Relaxed surfaces of Mo5TaN9 (Cm)

Miller indices refer to the conventional cell with roughly a = 15.0 Å, b = 8.6 Å, c = 5.4 Å, beta = 108.1°. A slab's termination, or an adsorbate's site, needn't be the most stable one. Unless it was free, the lattice is the bulk crystal's, which may come from another functional.

A (110) slab (20 Mo, 36 N and 4 Ta atoms), relaxed in r2SCAN with the first 26 atoms held:
60
Lattice="5.4124 0 0 -2.3411 8.3264 0 0 0 29.6157" pbc="T T F"
N 2.538 2.104 11.924
N 0.963 7.772 11.93
N 1.758 4.959 12.037
N 0.15 1.54 12.331
N -0.631 4.317 12.341
N -1.372 7.022 12.383
Ta 3.394 5.387 13.371
Mo 1.641 1.918 13.764
Mo 0.762 4.636 13.824
Mo 0.1 7.489 13.797
N 2.51 3.695 14.392
N 1.758 6.368 14.371
N 3.336 0.898 14.498
N 0.916 0.25 14.818
N 0.151 2.946 14.845
N -0.631 5.8 14.797
Mo 5.005 1.336 15.816
Mo 0.89 6.183 16.21
Mo 2.361 0.576 16.275
Mo 1.641 3.423 16.257
N 3.336 2.299 16.818
N 1.772 7.985 16.829
N 2.538 5.139 16.95
N 0.916 1.713 17.243
N 0.15 4.516 17.259
N -0.563 7.226 17.288
N -1.206 4.328 7.51
N 3.363 6.82 7.543
N 1.812 3.547 8.529
Mo 2.636 5.407 8.552
Mo -0.069 4.352 8.806
Mo -0.838 7.375 8.868
Mo 0.971 1.803 8.996
N 0.864 6.204 9.196
N 2.578 0.759 9.547
N 0.136 0.083 9.898
N -0.528 2.767 9.944
N -1.518 5.64 9.898
Ta 4.164 1.122 10.946
Mo 0.081 5.975 11.29
Mo 1.55 0.376 11.365
Mo 0.888 3.23 11.402
Ta -1.25 5.588 18.235
Mo 2.426 2.095 18.643
Mo 1.533 4.855 18.738
Mo 0.868 7.688 18.71
N 3.291 3.896 19.321
N 4.094 1.047 19.364
N 2.577 6.552 19.375
N 1.694 0.436 19.686
N 0.963 3.203 19.751
N 0.116 5.997 19.78
Ta 0.263 1.66 20.596
Mo 1.639 6.333 21.09
Mo 3.05 0.814 21.154
Mo 2.551 3.495 21.163
N 4.119 2.521 21.57
N 1.969 7.951 21.921
N 1.637 1.852 22.023
N 2.14 4.97 22.216

A (110) slab (20 Mo, 36 N and 4 Ta atoms), relaxed in r2SCAN with the first 26 atoms held:
60
Lattice="5.4124 0 0 -2.3411 8.3264 0 0 0 29.9359" pbc="T T F"
N 2.538 2.104 12.244
N 0.963 7.772 12.251
N 1.758 4.959 12.357
N 0.15 1.54 12.651
N -0.631 4.317 12.661
N -1.372 7.022 12.704
Ta 3.394 5.387 13.691
Mo 1.641 1.918 14.085
Mo 0.762 4.636 14.144
Mo 0.1 7.489 14.118
N 2.51 3.695 14.713
N 1.758 6.368 14.691
N 3.336 0.898 14.818
N 0.916 0.25 15.139
N -0.631 5.8 15.117
N 0.151 2.946 15.165
Mo 5.005 1.336 16.137
Mo 0.89 6.183 16.531
Mo 2.361 0.576 16.595
Mo 1.641 3.423 16.577
N 3.336 2.299 17.138
N 1.772 7.985 17.15
N 2.538 5.139 17.27
N 0.916 1.713 17.563
N 0.15 4.516 17.579
N -0.563 7.226 17.608
N 1.19 4.608 7.624
N -1.636 6.632 7.732
N 3.932 3.815 7.985
Mo 2.788 5.03 8.489
Mo 0.072 4.441 9.149
Mo -0.809 7.237 9.198
Mo 1 1.759 9.307
N 0.863 6.236 9.7
N 2.544 0.713 9.867
N 1.788 3.477 9.876
N -1.435 5.572 10.146
N 0.133 0.11 10.172
N -0.524 2.732 10.224
Ta 4.151 1.148 11.306
Mo 0.091 5.986 11.621
Mo 1.543 0.364 11.685
Mo 0.871 3.243 11.672
Ta -1.249 5.581 18.515
Mo 2.423 2.097 18.963
Mo 1.55 4.843 19.035
Mo 0.854 7.675 19.064
N 3.303 3.865 19.589
N 2.555 6.551 19.737
N 4.074 1.012 19.775
N 0.945 3.226 20.005
N 1.679 0.451 20.076
N 0.089 5.935 20.109
Ta 0.253 1.734 20.905
Mo 1.558 6.282 21.341
Mo 2.535 3.544 21.397
Mo 3.027 0.809 21.551
N 4.098 2.555 21.908
N 1.615 1.982 22.325
N 1.48 7.732 22.509

A (021) slab (40 Mo, 72 N and 8 Ta atoms), relaxed in r2SCAN with the first 45 atoms held:
120
Lattice="8.8748 0 0 0.9547 11.3374 0 0 0 27.6054" pbc="T T F"
N 1.252 3.262 11.355
N 4.55 7.029 11.358
N 7.806 10.814 11.363
Ta 2.119 1.454 11.685
Mo 5.362 5.257 11.72
Ta 8.657 9.002 11.69
N 6.351 3.326 11.803
N 0.776 7.094 11.799
N 4.042 10.871 11.798
Mo 8.289 2.689 12.18
Mo 2.696 6.456 12.165
Mo 5.951 10.252 12.181
N 3.659 4.6 12.437
N 0.361 0.843 12.462
N 6.892 8.413 12.483
N 5.496 0.766 13.001
N 8.767 4.539 13.007
N 3.164 8.325 13.025
Mo 7.463 0.158 13.208
Mo 1.861 3.928 13.205
Mo 5.117 7.729 13.23
N 5.924 5.839 13.53
N 9.188 9.616 13.549
N 2.643 2.056 13.555
N 7.724 2.016 14.061
N 2.14 5.792 14.051
N 5.372 9.581 14.084
Mo 0.822 1.468 14.407
Mo 4.108 5.231 14.398
Mo 7.368 9.023 14.422
N 4.978 3.336 14.663
N 8.254 7.121 14.655
N 2.677 10.888 14.659
Ta 5.829 1.524 14.99
Ta 9.121 5.313 14.986
Mo 3.489 9.117 15.02
N 1.214 3.392 15.098
N 4.478 7.185 15.103
N 7.778 10.953 15.099
Mo 3.123 2.774 15.481
Mo 6.416 6.548 15.48
Mo 9.697 10.315 15.465
N 1.786 8.46 15.737
N 4.064 0.935 15.783
N 7.363 4.702 15.763
N 3.486 5.358 7.357
N 6.784 9.16 7.359
N 8.995 1.62 7.476
Mo 8.462 8.94 7.949
Mo 1.876 1.366 7.968
N 6.318 3.214 7.99
Mo 5.155 5.137 7.952
N 0.715 6.923 7.993
N 3.986 10.694 7.992
N 9.194 10.615 8.344
N 2.625 3.03 8.363
Ta 1.771 5.157 8.436
N 5.897 6.827 8.363
Ta 5.079 8.914 8.434
Mo 7.351 1.492 8.461
Mo 4.544 2.587 8.945
Mo 2.214 10.128 8.936
Mo 7.803 6.365 8.95
N 5.538 0.782 9.082
N 8.782 4.556 9.101
N 3.207 8.311 9.081
N 1.66 0.664 9.746
N 8.216 8.229 9.746
N 4.922 4.467 9.785
Mo 3.716 0.073 9.852
Mo 6.969 3.877 9.888
Mo 1.397 7.635 9.863
N 7.793 1.986 10.204
N 2.198 5.739 10.201
N 5.479 9.521 10.205
N 4.003 1.938 10.762
N 7.265 5.736 10.779
N 1.692 9.492 10.76
Mo 5.971 1.36 11.09
Mo 9.242 5.147 11.096
Mo 3.655 8.919 11.088
N 0.298 0.83 16.339
N 3.583 4.631 16.332
N 6.857 8.403 16.34
Mo 2.28 0.24 16.517
Mo 5.564 4.021 16.511
Mo 8.844 7.795 16.506
N 6.386 2.149 16.831
N 0.792 5.932 16.838
N 4.073 9.7 16.811
N 2.536 2.093 17.414
N 5.835 5.867 17.408
N 9.117 9.644 17.39
Mo 4.563 1.564 17.715
Mo 7.853 5.324 17.703
Mo 2.255 9.109 17.687
N 8.792 3.394 17.854
N 3.178 7.191 17.911
N 6.448 10.979 17.912
Mo 0.738 1.657 18.235
Ta 3.98 5.362 18.291
Ta 7.239 9.145 18.284
N 4.957 3.471 18.447
N 8.228 7.249 18.427
N 2.625 11.028 18.411
Mo 6.875 2.866 18.656
Mo 1.26 6.712 18.702
Mo 4.536 10.504 18.704
N 7.683 1.111 19.129
N 2.071 4.92 19.184
N 5.354 8.703 19.161
N 7.532 4.453 19.643
Mo 6.155 0.232 19.718
N 4.207 0.678 19.712
Mo 0.561 3.979 19.671
Mo 3.825 7.803 19.713
N 1.88 8.259 19.669
N 1.045 2.256 20.02
N 4.313 6.145 20.123
N 7.606 9.909 20.114

A (100) slab (20 Mo, 36 N and 4 Ta atoms), relaxed in r2SCAN with the first 24 atoms held:
60
Lattice="5.4124 0 0 0 8.6074 0 0 0 29.0716" pbc="T T F"
N 2.51 4.304 12.129
N 2.538 1.368 12.215
N 2.538 7.239 12.215
Ta 4.175 0 12.509
N 0.15 1.425 12.908
N 0.15 7.182 12.908
N 0.151 4.304 13.004
Mo 1.641 2.848 13.325
Mo 1.641 5.76 13.325
Mo 1.549 0 13.412
N 3.304 0 14.494
N 3.336 2.949 14.578
N 3.336 5.659 14.578
Mo 5.005 4.304 14.884
N 0.916 2.888 15.298
N 0.916 5.72 15.298
N 0.97 0 15.37
Mo 2.441 1.452 15.701
Mo 2.441 7.155 15.701
Mo 2.361 4.304 15.772
N 4.113 4.304 16.844
N 4.099 1.363 16.958
N 4.099 7.244 16.958
Ta 0.323 0 17.28
N 1.041 1.375 7.598
N 1.041 7.232 7.598
Mo 2.716 0 8.115
N 4.301 4.304 8.184
N 3.945 1.36 8.266
N 3.945 7.247 8.266
Mo 0.165 2.779 8.585
Mo 0.165 5.828 8.585
Mo 0.024 0 8.657
N 1.807 0 9.814
N 1.745 2.94 9.81
N 1.745 5.667 9.81
Ta 3.402 4.304 10.014
N 4.766 2.867 10.495
N 4.766 5.74 10.495
N 4.867 0 10.612
Mo 0.896 1.456 10.975
Mo 0.761 4.304 11.024
Mo 0.896 7.152 10.975
N 1.698 1.441 17.667
N 1.765 4.304 17.723
N 1.698 7.166 17.667
Mo 3.229 2.832 18.069
Mo 3.229 5.775 18.069
Mo 3.086 0 18.159
N 4.843 0 19.31
N 4.868 2.921 19.461
Ta 1.056 4.304 19.501
N 4.868 5.686 19.461
N 2.524 0 20.141
N 2.398 2.859 20.071
N 2.398 5.748 20.071
Mo 3.858 1.41 20.396
Mo 3.858 7.198 20.396
Mo 3.805 4.304 20.644
N 4.333 4.304 22.259

A (20-1) slab (30 Mo, 54 N and 6 Ta atoms), relaxed in r2SCAN with the first 30 atoms held:
90
Lattice="8.6074 0 0 -4.3037 7.7615 0 0 0 28.5975" pbc="T T F"
Mo 0 5.903 12.421
Mo -2.848 5.787 12.471
Mo 2.848 5.787 12.471
N 1.416 0.124 12.586
N 7.192 0.124 12.586
N 4.304 0.169 12.663
Ta 4.304 2.179 12.825
N 4.304 4.344 12.795
N -1.368 4.412 12.855
N 1.368 4.412 12.855
Mo -1.452 7.652 14.145
Mo 1.452 7.652 14.145
Mo 4.304 7.749 14.1
N 0 2.016 14.34
N 2.869 1.982 14.252
N 5.738 1.982 14.252
Ta 0 4.034 14.475
N 0 6.202 14.46
N -2.949 6.266 14.523
N 2.949 6.266 14.523
Mo 4.304 1.884 15.725
Mo 1.461 1.75 15.807
Mo 7.146 1.75 15.807
N -1.425 3.851 15.907
N 1.425 3.851 15.907
N 4.304 3.939 15.946
N 0 0.278 16.134
N 2.941 0.388 16.166
N 5.667 0.388 16.166
Mo 4.304 5.887 16.177
N 4.304 6.382 7.277
Mo 4.304 0.396 7.515
N 1.473 1.82 7.498
N 7.134 1.82 7.498
N 4.304 2.459 7.583
Mo 1.384 0.011 7.859
Mo 7.223 0.011 7.859
N -1.314 6.755 7.86
N 1.314 6.755 7.86
Ta 4.304 4.451 7.963
Mo 0 2.113 9.059
Mo 2.882 2.069 9.155
Mo 5.725 2.069 9.155
N 2.879 4.193 9.229
N 5.729 4.193 9.229
N 0 4.178 9.291
N 4.304 0.649 9.537
Ta 0 6.204 9.509
N 1.376 0.614 9.666
N 7.231 0.614 9.666
Mo -1.434 3.924 10.807
Mo 1.434 3.924 10.807
Mo 4.304 4.048 10.763
N -1.42 6.018 10.917
N 1.42 6.018 10.917
N 4.304 6.103 10.997
N 0 2.418 11.118
N 2.936 2.558 11.181
N 5.671 2.558 11.181
Mo 0 0.307 11.302
Mo 2.84 3.63 17.438
Mo 5.768 3.63 17.438
Mo 0 3.731 17.4
N -2.857 5.72 17.561
N 2.857 5.72 17.561
N 0 5.76 17.628
Ta 4.304 0.022 17.707
N 4.304 2.19 17.758
N 1.368 2.248 17.865
N 7.24 2.248 17.865
Mo 4.304 5.611 19.022
Mo -1.439 5.5 19.111
Mo 1.439 5.5 19.111
N 4.304 7.698 19.141
N -1.411 7.607 19.154
N 1.411 7.607 19.154
Ta 0 1.948 19.518
N 0 4.055 19.489
N 2.965 4.065 19.53
N 5.642 4.065 19.53
Mo -2.866 7.445 20.607
Mo 2.866 7.445 20.607
Mo 0 7.488 20.694
Mo 4.304 3.538 20.792
N 1.353 1.422 21.021
N 7.254 1.422 21.021
N 4.304 1.796 20.962
N 4.304 6.061 21.108
N -1.378 6.257 21.15
N 1.378 6.257 21.15

A (31-1) slab (30 Mo, 54 N and 6 Ta atoms), relaxed in r2SCAN with the first 36 atoms held:
90
Lattice="8.8748 0 0 2.301 9.9039 0 0 0 26.1944" pbc="T T F"
N 6.423 1.518 11.176
N 2.649 1.96 11.23
N 1.252 4.816 11.188
N 6.351 5.266 11.242
N 4.978 8.125 11.182
N 10.089 8.561 11.228
Mo 3.289 0.082 11.818
Mo 6.99 3.406 11.831
Mo 1.861 6.682 11.81
N 5.037 3.216 12.431
N 8.767 6.499 12.425
N 3.623 9.794 12.431
N 8.765 2.676 12.532
N 3.659 5.93 12.5
N 7.363 9.258 12.521
Mo 5.523 1.313 13.099
Ta 1.655 1.897 13.14
Mo 9.241 4.629 13.095
Mo 4.108 7.906 13.083
Mo 5.362 5.23 13.174
Ta 9.121 8.496 13.151
N 7.344 0.475 13.707
N 3.55 0.981 13.655
N 2.186 3.771 13.709
N 7.245 4.305 13.661
N 5.924 7.053 13.711
N 2.14 7.573 13.652
Mo 7.824 2.419 14.378
Mo 2.696 5.703 14.362
Mo 6.416 9.02 14.373
N 0.804 1.615 14.96
N 5.915 2.05 15.006
N 4.55 4.911 14.954
N 9.651 5.353 15.008
N 8.254 8.209 14.966
N 4.478 8.659 15.02
N 2.915 4.832 7.498
N 6.483 7.937 7.521
N 7.968 1.583 7.628
N 6.166 5.086 7.645
N 9.904 8.506 7.678
N 2.436 2.021 7.759
Mo 3.763 3.339 7.928
Mo 7.398 6.488 7.945
Mo 11.095 9.891 8.069
N 5.542 2.514 8.687
N 9.272 5.868 8.681
N 4.088 9.218 8.704
Mo 7.329 1.971 9.34
Mo 2.235 1.221 9.403
Mo 5.983 4.451 9.369
Ta 2.208 5.229 9.355
Mo 9.656 7.813 9.383
Ta 5.905 8.504 9.372
N 3.956 4.142 9.826
N 7.688 7.465 9.815
N 4.114 0.38 9.898
N 0.255 0.885 9.895
N 7.863 3.698 9.932
N 2.673 7.008 9.885
Mo 4.589 2.297 10.576
Mo 8.299 5.609 10.586
Mo 3.134 8.932 10.584
Mo 6.565 0.166 15.586
Mo 1.417 3.466 15.589
Mo 5.132 6.786 15.582
N 3.286 2.664 16.25
N 3.158 6.625 16.249
N 10.742 9.289 16.219
N 8.335 3.298 16.284
N 6.992 5.981 16.253
N 6.914 9.894 16.263
Mo 8.846 1.39 16.759
Mo 3.665 4.682 16.759
Mo 7.368 8.006 16.772
Ta 5.049 1.97 17.038
Ta 8.759 5.245 17.012
Mo 3.492 8.454 16.974
N 6.922 0.978 17.511
N 1.755 4.308 17.516
N 5.463 7.612 17.483
N 1.605 0.712 17.589
N 5.352 3.991 17.562
N 9.044 7.309 17.608
Mo 2.447 2.32 17.993
Mo 6.142 5.63 17.99
Mo 9.899 8.905 17.964
N 4.025 1.884 18.74
N 7.715 5.203 18.729
N 2.675 8.505 18.685
